Relaxed point defects in Sn4SF6 (R3)

Each is one defect in a periodic cell, named by the atoms that it adds and removes. Nearby atoms may have rearranged, and its site needn't be the most stable one. Unless it was free, the lattice is the bulk crystal's, which may come from another functional.

Sn in place of one S atom (F36S5Sn25, charge -1, atomic moments summing to 0.6 μB), relaxed in r2SCAN+rVV10:
66
Lattice="0 10.0037 3.1828 -8.6635 5.0019 -3.1828 -8.6635 0 9.5485" pbc="T T T"
Sn -8.72 5.02 -3.039
F -8.142 6.65 -1.683
F -5.339 5.249 -0.841
Sn -6.312 3.647 0.149
Sn -2.22 3.878 0.104
Sn -6.546 11.297 0.142
Sn -8.651 7.753 0.187
Sn -8.634 5.044 1.229
F -3.153 6.384 1.205
F -3.718 9.141 1.183
F -5.917 7.232 1.261
F -11.942 6.237 1.354
F -7.56 13.75 1.469
F -6.091 10.056 2.256
F -1.894 2.781 2.416
F -5.326 4.714 2.487
F -1.144 7.893 2.497
F -10.014 7.992 2.523
F -10.164 12.017 2.491
Sn -8.758 10.055 3.047
Sn -4.321 2.521 3.138
Sn -6.481 6.3 3.201
Sn -2.219 6.251 3.198
Sn -4.223 10.071 3.187
Sn -10.862 6.231 3.265
Sn -12.993 9.958 3.27
Sn -11.045 13.671 3.471
S -4.297 7.579 3.98
S -13.066 7.5 4.129
F -7.606 8.716 4.357
F -5.979 2.098 4.512
F -12.403 4.004 4.453
F -10.297 9.763 4.497
F -8.076 11.554 4.457
F -3.738 4.022 4.555
F -1.67 9.671 4.709
F -5.542 10.273 5.341
F -9.852 2.836 5.529
F -6.194 4.966 5.504
F -14.797 4.991 5.56
F -9.949 7.178 5.558
F -14.28 10.266 5.551
F -10.551 12.342 5.635
Sn -8.707 4.989 6.213
Sn -6.482 8.634 6.221
Sn -13.058 12.456 6.307
Sn -12.887 4.967 6.397
Sn -15.318 8.66 6.385
Sn -8.592 12.473 6.365
Sn -6.555 1.237 6.473
Sn -10.818 8.852 6.455
S -8.558 9.931 7.206
F -7.65 3.728 7.602
F -10.289 4.666 7.645
F -8.049 6.55 7.596
F -11.938 11.183 7.728
F -14.683 12.148 7.692
F -10.452 7.564 8.593
F -14.373 9.618 8.772
F -9.971 2.173 8.894
F -5.62 9.558 8.868
Sn -13.013 7.572 9.386
Sn -8.553 7.529 9.481
Sn -10.832 11.21 9.602
S -8.68 5.087 10.397
S -12.939 12.482 10.409
